Relaxed structures: Ia-3 Mg3P2(110) on Pnma LaYO3(100)

1 cell of Mg3P2(110) on 2 of LaYO3(100), with [1-11] along [01-1]; the film is strained by +0.3% and −1.9% in the plane and +0.7% along its normal. The learned potential PET-MAD placed the film on the substrate, for up to three pairs of terminations. DFT then relaxed up to 6 Å on each side of the interface, with the rest of the substrate held and the rest of the film rigid, and the same atoms of each slab alone.

The interface (24 La, 60 Mg, 72 O, 40 P and 24 Y atoms), relaxed in r2SCAN+rVV10:
220
Lattice="5.8676 8.4871 0 -5.8676 8.4871 0 0 0 51.2" pbc="T T F"
O -0.749 4.106 6.599
O -0.75 8.622 6.597
O 5.118 8.622 6.597
O -0.749 12.593 6.599
O -3.586 10.607 7.064
O 2.282 10.607 7.064
La -0.051 6.365 7.247
La -0.051 14.852 7.247
Y -2.766 4.144 7.459
Y -2.766 8.585 7.457
Y 3.102 8.585 7.457
Y -2.766 12.631 7.459
La 0.062 2.122 7.551
La 0.062 10.609 7.551
O -2.293 6.364 7.668
O 3.574 6.364 7.668
O 1.266 4.877 8.621
O -4.602 7.856 8.617
O 1.265 7.856 8.617
O 1.266 13.364 8.621
O -1.858 3.692 9.329
O -1.86 9.032 9.33
O 4.008 9.032 9.33
O -1.858 12.179 9.329
O 0.772 2.121 10.008
O 0.772 10.608 10.008
La -3.069 6.365 10.093
La 2.799 6.365 10.093
Y 0.031 4.232 10.413
Y -5.838 8.497 10.412
Y 0.029 8.497 10.412
Y 0.031 12.719 10.413
O -0.72 6.366 10.713
O -0.72 14.853 10.713
La -2.847 10.608 10.773
La 3.021 10.608 10.773
O 1.808 4.83 11.616
O -4.06 7.901 11.616
O 1.808 7.901 11.616
O 1.808 13.317 11.616
O -1.126 3.657 12.297
O -1.126 9.074 12.297
O 4.741 9.074 12.297
O -1.126 12.144 12.297
O -3.697 10.609 13.111
O 2.17 10.609 13.111
La 0.093 6.365 13.173
La 0.093 14.852 13.173
Y -2.934 4.244 13.475
Y 2.934 4.244 13.475
Y -2.934 8.487 13.475
Y 2.934 8.487 13.475
La -0.093 2.122 13.777
O -2.17 6.365 13.839
O 3.697 6.365 13.839
La -0.093 10.609 13.777
O 1.126 4.83 14.653
O -4.741 7.901 14.653
O 1.126 7.901 14.653
O 1.126 13.317 14.653
O -1.808 3.657 15.334
O -1.808 9.074 15.334
O 4.06 9.074 15.334
O -1.808 12.144 15.334
O 0.764 2.122 16.149
O 0.764 10.609 16.149
La -3.027 6.365 16.21
La 2.841 6.365 16.21
Y 0 0 16.512
Y 0 4.244 16.512
Y 0 8.487 16.512
Y 0 12.731 16.512
La -2.841 10.609 16.815
La 3.027 10.609 16.815
O -0.764 6.365 16.876
O -0.764 14.852 16.876
O 1.808 4.83 17.691
O -4.06 7.901 17.691
O 1.808 7.901 17.691
O 1.808 13.317 17.691
O -1.126 3.657 18.372
O -1.126 9.074 18.372
O 4.741 9.074 18.372
O -1.126 12.144 18.372
O -3.658 10.607 19.257
O 2.197 10.607 19.266
La 0.047 6.406 19.428
La 0.019 14.8 19.446
Y -2.938 4.252 19.482
Y -2.925 8.492 19.495
Y 2.925 8.48 19.474
Y -2.934 12.72 19.504
La -0.115 2.12 19.817
O -2.27 6.363 19.838
O 3.538 6.364 19.803
La -0.08 10.622 19.889
O 1.129 13.114 20.717
O 1.237 4.811 20.82
O -4.608 7.919 20.799
O 1.143 8.056 20.758
O -1.707 3.671 21.298
O 4.13 9.009 21.318
O -1.811 8.965 21.487
O -1.82 12.246 21.485
O -0.62 14.824 21.936
O 0.606 2.104 22.102
La -2.911 6.401 22.18
O -0.639 6.384 22.156
La 2.954 6.375 22.174
O 0.581 10.615 22.201
Y 0.009 4.31 22.523
La 2.846 10.597 22.505
Y 0.009 16.863 22.495
La -3.049 10.608 22.642
Y 0.067 8.434 22.685
Y 0.057 12.821 22.662
O 2.172 12.947 23.44
O 2.137 8.277 23.511
O 1.811 4.3 23.941
O -4 8.395 23.868
P -1.003 14.968 24.957
P -1.223 2.104 25.052
Mg -2.813 4.362 25.144
P -1.298 10.606 25.096
Mg -2.503 8.306 25.212
Mg 3.051 8.261 25.232
P -1.029 6.206 25.312
Mg -2.534 12.949 25.272
Mg -5.384 8.632 25.414
Mg 0.467 4.009 25.483
Mg 0.374 10.662 27.005
Mg 0.244 14.626 27.145
Mg 0.671 6.529 27.277
P -3.896 8.249 27.339
P 1.942 4.292 27.433
Mg -2.725 10.512 27.369
P 1.928 12.671 27.38
P 1.932 8.674 27.494
Mg 3.586 10.678 27.474
Mg -2.394 6.207 27.616
P -1.016 10.793 29.272
Mg 0.295 4.023 29.38
Mg -5.182 8.52 29.425
P -0.735 6.361 29.498
Mg 3.424 8.195 29.55
Mg -2.407 12.984 29.457
P -0.735 14.83 29.512
Mg 0.316 8.699 29.609
Mg 0.73 12.634 29.634
P -1.037 1.912 29.678
P 1.926 4.026 31.433
Mg -2.432 6.427 31.364
Mg -2.328 10.454 31.418
P -3.95 8.465 31.636
P 1.919 8.466 31.634
Mg 3.127 10.717 31.584
Mg 0.713 6.212 31.685
P 1.915 12.903 31.836
Mg 0.401 2.02 31.906
Mg 0.298 14.962 31.851
P -1.016 6.539 33.562
Mg 3.532 8.248 33.633
Mg -2.745 12.757 33.634
Mg 0.392 8.731 33.675
P -1.285 2.097 33.765
P -1.294 10.583 33.766
Mg -2.337 4.432 33.898
Mg -2.752 8.406 33.9
Mg 0.398 12.436 33.852
P -1.012 14.63 33.969
Mg 0.395 2.184 35.627
Mg 0.299 6.212 35.68
P 1.915 8.266 35.692
Mg 0.713 14.965 35.848
P 1.919 4.222 35.895
Mg 3.125 10.451 35.944
P 1.92 12.708 35.896
P -3.945 8.663 36.099
Mg -2.333 10.718 36.113
Mg 3.443 6.261 36.164
P -1.017 2.298 37.822
Mg -2.424 4.491 37.939
Mg 0.721 8.522 37.892
Mg 0.31 12.498 37.895
P -0.737 6.346 38.028
P -0.744 14.832 38.029
Mg -2.424 8.198 38.115
Mg 0.719 4.171 38.158
Mg -5.564 8.68 38.16
P -1.012 10.39 38.231
Mg 3.435 6.427 39.887
Mg 3.539 10.454 39.942
P 1.931 12.513 39.968
P -3.933 8.464 40.144
P 1.923 8.475 40.143
Mg -2.764 10.737 40.09
Mg 0.716 14.701 40.178
P 1.913 4.431 40.338
Mg 0.323 6.469 40.36
Mg 0.375 10.498 40.416
Mg -2.663 4.277 42.136
P -1.025 15.044 42.058
Mg -2.338 8.235 42.166
Mg -5.45 8.696 42.192
P -1.201 2.117 42.259
P -1.336 10.59 42.315
Mg 3.112 8.464 42.433
Mg 0.492 3.974 42.468
Mg -2.36 12.95 42.478
P -0.902 6.193 42.564
Mg 0.552 10.607 43.906
Mg 0.446 14.604 43.973
Mg 1.131 6.525 44.195
Mg -3.199 10.497 44.214
P -3.991 8.187 44.262
P 1.964 12.685 44.421
P 1.991 4.277 44.475
Mg -2.495 6.235 44.48
Mg 3.474 10.656 44.494
P 1.972 8.746 44.649

The strained slab of Ia-3 Mg3P2(110) alone (60 Mg and 40 P atoms), relaxed in r2SCAN+rVV10:
100
Lattice="5.8676 8.4871 0 -5.8676 8.4871 0 0 0 33.6" pbc="T T F"
P -0.944 15.079 6.935
P -1.274 10.646 7.137
P -1.395 2.066 7.192
Mg -2.703 4.216 7.227
Mg -5.581 8.703 7.341
P -0.988 6.047 7.367
Mg -1.898 8.33 7.357
Mg -2.005 12.956 7.487
Mg 3.264 8.278 7.571
Mg 0.219 3.865 7.685
Mg 0.349 10.665 9.005
P -3.863 8.271 9.119
Mg 0.281 14.722 9.107
P 1.994 4.308 9.34
Mg 0.68 6.492 9.295
Mg -2.691 10.518 9.306
P 1.875 12.696 9.361
Mg -2.407 6.187 9.603
P 1.876 8.672 9.583
Mg 3.514 10.711 9.601
Mg -5.103 8.525 11.339
P -1.028 10.791 11.297
Mg 0.333 4.021 11.363
Mg -2.393 12.98 11.441
P -0.75 6.34 11.498
P -0.712 14.845 11.494
Mg 3.445 8.187 11.585
Mg 0.277 8.691 11.646
Mg 0.707 12.638 11.634
P -0.995 1.902 11.69
P 1.928 4.031 13.425
Mg -2.43 6.431 13.356
Mg -2.326 10.458 13.41
P -3.948 8.469 13.628
P 1.921 8.471 13.626
Mg 3.129 10.722 13.576
Mg 0.715 6.216 13.677
P 1.917 12.907 13.828
Mg 0.3 14.967 13.842
Mg 0.403 2.024 13.898
P -1.014 6.543 15.554
Mg 3.534 8.252 15.624
Mg -2.743 12.761 15.625
Mg 0.394 8.736 15.667
P -1.283 2.101 15.756
P -1.292 10.588 15.757
Mg 0.4 12.441 15.844
Mg -2.335 4.436 15.89
Mg -2.75 8.411 15.891
P -1.01 14.634 15.961
Mg 0.398 2.188 17.619
Mg 0.301 6.216 17.672
P 1.917 8.271 17.684
Mg 0.715 14.97 17.839
P 1.921 4.226 17.886
Mg 3.127 10.455 17.936
P 1.922 12.713 17.887
P -3.943 8.667 18.091
Mg -2.331 10.722 18.104
Mg 3.445 6.265 18.156
P -1.015 2.303 19.814
Mg -2.422 4.495 19.93
Mg 0.723 8.526 19.884
Mg 0.312 12.502 19.887
P -0.735 6.35 20.019
P -0.742 14.836 20.02
Mg -2.422 8.203 20.107
Mg 0.721 4.176 20.15
Mg -5.562 8.685 20.152
P -1.01 10.395 20.223
Mg 3.437 6.431 21.879
Mg 3.541 10.458 21.933
P 1.933 12.518 21.96
P -3.931 8.468 22.136
P 1.925 8.479 22.135
Mg -2.762 10.742 22.082
Mg 0.718 14.706 22.17
P 1.916 4.436 22.33
Mg 0.325 6.474 22.352
Mg 0.378 10.502 22.407
P -1.023 15.048 24.049
Mg -2.661 4.282 24.128
Mg -2.336 8.239 24.158
Mg -5.447 8.701 24.184
P -1.199 2.121 24.251
P -1.334 10.594 24.306
Mg 3.114 8.468 24.424
Mg 0.494 3.979 24.46
Mg -2.357 12.955 24.47
P -0.9 6.197 24.556
Mg 0.554 10.611 25.898
Mg 0.448 14.609 25.965
Mg 1.133 6.529 26.187
Mg -3.197 10.501 26.205
P -3.989 8.191 26.253
P 1.966 12.689 26.413
P 1.993 4.281 26.467
Mg -2.493 6.239 26.471
Mg 3.476 10.661 26.486
P 1.974 8.751 26.641

The interface (24 La, 60 Mg, 72 O, 40 P and 24 Y atoms), relaxed in r2SCAN+rVV10:
220
Lattice="5.8676 8.4871 0 -5.8676 8.4871 0 0 0 51.2" pbc="T T F"
O -0.749 4.106 6.579
O -0.75 8.622 6.577
O 5.118 8.622 6.577
O -0.749 12.593 6.579
O -3.586 10.607 7.044
O 2.282 10.607 7.044
La -0.051 6.365 7.228
La -0.051 14.852 7.228
Y -2.766 4.144 7.439
Y -2.766 8.585 7.437
Y 3.102 8.585 7.437
Y -2.766 12.631 7.439
La 0.062 2.122 7.531
La 0.062 10.609 7.531
O -2.293 6.364 7.649
O 3.574 6.364 7.649
O 1.266 4.877 8.601
O -4.602 7.856 8.597
O 1.265 7.856 8.597
O 1.266 13.364 8.601
O -1.858 3.692 9.309
O -1.86 9.032 9.31
O 4.008 9.032 9.31
O -1.858 12.179 9.309
O 0.772 2.121 9.988
O 0.772 10.608 9.988
La -3.069 6.365 10.073
La 2.799 6.365 10.073
Y 0.031 4.232 10.393
Y -5.838 8.497 10.392
Y 0.029 8.497 10.392
Y 0.031 12.719 10.393
O -0.72 6.366 10.693
O -0.72 14.853 10.693
La -2.847 10.608 10.753
La 3.021 10.608 10.753
O 1.808 4.83 11.596
O -4.06 7.901 11.596
O 1.808 7.901 11.596
O 1.808 13.317 11.596
O -1.126 3.657 12.277
O -1.126 9.074 12.277
O 4.741 9.074 12.277
O -1.126 12.144 12.277
O -3.697 10.609 13.091
O 2.17 10.609 13.091
La 0.093 6.365 13.153
La 0.093 14.852 13.153
Y -2.934 4.244 13.455
Y 2.934 4.244 13.455
Y -2.934 8.487 13.455
Y 2.934 8.487 13.455
La -0.093 2.122 13.757
O -2.17 6.365 13.819
O 3.697 6.365 13.819
La -0.093 10.609 13.757
O 1.126 4.83 14.633
O -4.741 7.901 14.633
O 1.126 7.901 14.633
O 1.126 13.317 14.633
O -1.808 3.657 15.314
O -1.808 9.074 15.314
O 4.06 9.074 15.314
O -1.808 12.144 15.314
O 0.764 2.122 16.129
O 0.764 10.609 16.129
La -3.027 6.365 16.19
La 2.841 6.365 16.19
Y 0 0 16.493
Y 0 4.244 16.493
Y 0 8.487 16.493
Y 0 12.731 16.493
La -2.841 10.609 16.795
La 3.027 10.609 16.795
O -0.764 6.365 16.856
O -0.764 14.852 16.856
O 1.808 4.83 17.671
O -4.06 7.901 17.671
O 1.808 7.901 17.671
O 1.808 13.317 17.671
O -1.126 3.657 18.352
O -1.126 9.074 18.352
O 4.741 9.074 18.352
O -1.126 12.144 18.352
O -3.669 10.619 19.187
O 2.218 10.597 19.209
La 0.03 6.378 19.375
La 0.032 14.893 19.403
Y 2.922 4.257 19.471
Y -2.933 8.51 19.48
Y 2.946 8.477 19.501
Y 2.932 12.72 19.463
La -0.059 2.106 19.814
O -2.312 6.374 19.783
O 3.568 6.358 19.845
La -0.083 10.6 19.779
O 1.058 4.644 20.617
O -4.7 8.031 20.72
O 1.197 13.275 20.739
O 1.216 7.983 20.775
O -1.724 9.161 21.308
O -1.913 3.749 21.463
O 4.1 8.979 21.455
O -1.85 12.316 21.451
O -0.682 6.399 21.995
O 0.656 10.627 22.035
O 0.629 2.12 22.121
La -2.956 6.34 22.119
O -0.577 14.884 22.08
La 3.009 6.327 22.265
Y -0.02 4.325 22.466
Y -0.007 8.444 22.502
Y 0.036 12.807 22.504
Y -5.748 8.43 22.639
La 2.833 10.545 22.636
La -3.014 10.697 22.666
O -3.646 8.257 23.453
O 1.887 4.524 23.562
O 1.991 8.284 23.869
O 1.881 12.736 23.853
P -0.896 10.33 24.924
P -1.039 2.133 25.11
Mg -2.472 4.309 25.135
P -0.9 6.299 25.119
Mg -2.612 8.269 25.084
P -0.952 14.655 25.14
Mg 3.566 8.322 25.187
Mg 1.157 4.719 25.345
Mg 0.505 12.472 25.434
Mg 0.69 8.371 25.488
Mg 0.551 1.816 27.222
Mg 3.448 6.003 27.23
Mg -2.08 10.558 27.166
Mg 0.59 15.04 27.19
P 2.122 12.864 27.31
P 2.291 8.321 27.395
P -3.608 8.424 27.382
Mg 3.353 10.657 27.408
P 2.017 3.937 27.529
Mg -2.034 6.294 27.471
Mg 0.613 8.475 29.237
Mg 0.712 12.507 29.309
P -0.883 14.551 29.29
P -0.883 2.007 29.426
Mg 0.28 4.271 29.412
Mg 3.782 8.251 29.543
P -0.903 10.518 29.467
P -0.904 6.479 29.699
Mg -2.539 8.547 29.703
Mg -2.426 12.55 29.747
P 2.038 8.59 31.41
Mg 0.711 1.816 31.483
Mg 3.445 10.783 31.527
Mg 0.3 14.814 31.48
P 1.765 4.15 31.617
P 1.758 12.637 31.616
Mg -2.423 6.003 31.703
Mg 0.717 6.485 31.748
Mg 0.302 10.463 31.747
P -3.835 8.195 31.819
P -0.905 1.831 33.544
Mg 3.349 8.258 33.53
Mg -2.414 12.719 33.475
P -0.898 6.271 33.745
Mg -2.106 8.522 33.696
P -0.896 14.757 33.748
Mg 0.308 4.016 33.797
P -0.894 10.707 33.948
Mg -5.248 8.312 34.017
Mg 0.723 12.767 33.962
P 2.037 4.344 35.673
Mg -2.511 6.053 35.744
Mg 3.766 10.561 35.745
Mg 0.629 6.536 35.787
P -3.562 8.388 35.876
P 2.315 8.388 35.877
Mg 3.773 6.211 36.011
Mg 0.623 10.241 35.964
Mg -2.51 10.723 36.01
P 2.032 12.434 36.081
Mg -5.242 8.476 37.739
Mg 0.722 4.016 37.791
P -0.894 6.071 37.804
P -0.898 2.026 38.006
P -0.899 10.513 38.007
Mg 0.308 12.77 37.959
Mg -2.104 8.256 38.055
Mg 3.354 8.522 38.224
P -0.902 14.954 38.211
Mg -2.422 4.065 38.276
P -3.848 8.59 39.937
Mg 0.327 6.343 39.987
Mg 0.751 10.299 39.978
Mg -2.42 10.792 40.039
P 1.742 4.137 40.128
P 1.774 12.646 40.13
Mg 3.414 6.007 40.18
Mg 0.263 1.968 40.286
P 2.048 8.195 40.322
Mg 0.685 14.961 40.261
Mg -2.426 4.306 42.014
Mg -2.473 8.279 42.015
P -0.842 10.32 42.036
P -0.844 6.288 42.256
Mg 3.706 8.463 42.314
Mg 0.345 12.5 42.331
P -0.981 14.672 42.278
P -0.984 2.22 42.501
Mg 0.735 4.253 42.511
Mg 0.671 8.321 42.612
Mg 0.805 15.135 43.916
Mg -2.245 10.711 44.036
Mg 3.006 6.03 44.13
P 2.019 12.944 44.248
Mg 0.727 1.803 44.293
Mg 2.895 10.652 44.26
Mg -2.148 6.29 44.379
P -3.442 8.438 44.414
P 2.279 8.339 44.477
P 1.968 3.903 44.672

The strained slab of Ia-3 Mg3P2(110) alone (60 Mg and 40 P atoms), relaxed in r2SCAN+rVV10:
100
Lattice="5.8676 8.4871 0 -5.8676 8.4871 0 0 0 33.6" pbc="T T F"
P -0.945 10.252 6.92
Mg -2.32 4.265 7.108
Mg -2.443 8.327 7.096
P -0.942 14.72 7.107
P -0.91 6.304 7.162
P -0.832 2.301 7.33
Mg 4.187 8.491 7.366
Mg -0.069 12.468 7.389
Mg 0.607 4.367 7.607
Mg 0.475 8.395 7.681
P 1.948 12.803 9.019
Mg 3.404 6.029 9.112
Mg 0.557 15.025 9.12
Mg -2.066 10.528 9.162
P -3.609 8.383 9.341
P 2.371 8.4 9.273
Mg 0.621 1.794 9.405
Mg 3.389 10.757 9.425
Mg -2.14 6.223 9.458
P 2.061 3.942 9.551
Mg 0.662 8.488 11.18
Mg 0.727 12.514 11.23
P -0.866 14.558 11.252
Mg 0.319 4.287 11.416
P -0.897 2.038 11.457
Mg 3.804 8.25 11.504
P -0.883 10.513 11.457
P -0.89 6.478 11.64
Mg -2.508 8.535 11.672
Mg -2.389 12.574 11.733
Mg 0.728 1.815 13.449
P 2.055 8.589 13.376
Mg 0.317 14.813 13.446
Mg 3.462 10.782 13.493
P 1.782 4.149 13.583
P 1.775 12.637 13.582
Mg -2.406 6.002 13.669
Mg 0.734 6.484 13.714
Mg 0.319 10.462 13.712
P -3.818 8.194 13.785
Mg -2.397 12.718 15.441
P -0.888 1.83 15.51
Mg 3.366 8.258 15.496
P -0.881 6.27 15.711
Mg -2.089 8.521 15.662
P -0.879 14.756 15.714
Mg 0.325 4.015 15.762
P -0.877 10.707 15.914
Mg 0.739 12.766 15.928
Mg -5.231 8.311 15.983
P 2.054 4.343 17.639
Mg -2.494 6.052 17.71
Mg 3.783 10.56 17.711
Mg 0.646 6.535 17.753
P -3.545 8.388 17.842
P 2.332 8.387 17.843
Mg 0.64 10.24 17.929
Mg 3.79 6.21 17.977
Mg -2.493 10.723 17.976
P 2.049 12.434 18.047
Mg -5.225 8.475 19.705
Mg 0.739 4.015 19.757
P -0.877 6.07 19.77
Mg 0.325 12.769 19.925
P -0.881 2.026 19.972
Mg -2.087 8.255 20.021
P -0.882 10.512 19.973
Mg -2.405 4.064 20.242
Mg 3.371 8.521 20.19
P -0.885 14.954 20.177
P -3.831 8.589 21.903
Mg 0.768 10.298 21.944
Mg 0.344 6.342 21.953
Mg -2.403 10.791 22.005
P 1.759 4.136 22.094
Mg 3.431 6.006 22.146
P 1.791 12.645 22.096
Mg 0.702 14.96 22.227
Mg 0.28 1.967 22.252
P 2.065 8.194 22.288
Mg -2.409 4.305 23.98
Mg -2.456 8.278 23.981
P -0.825 10.319 24.002
P -0.827 6.287 24.222
P -0.964 14.671 24.244
Mg 3.723 8.463 24.28
Mg 0.362 12.499 24.297
P -0.967 2.22 24.467
Mg 0.752 4.252 24.477
Mg 0.688 8.32 24.578
Mg 0.822 15.134 25.882
Mg -2.228 10.71 26.002
Mg 3.023 6.03 26.096
Mg 2.912 10.651 26.226
P 2.036 12.943 26.214
Mg 0.744 1.802 26.259
Mg -2.131 6.289 26.345
P 2.296 8.338 26.443
P -3.425 8.437 26.38
P 1.985 3.902 26.638
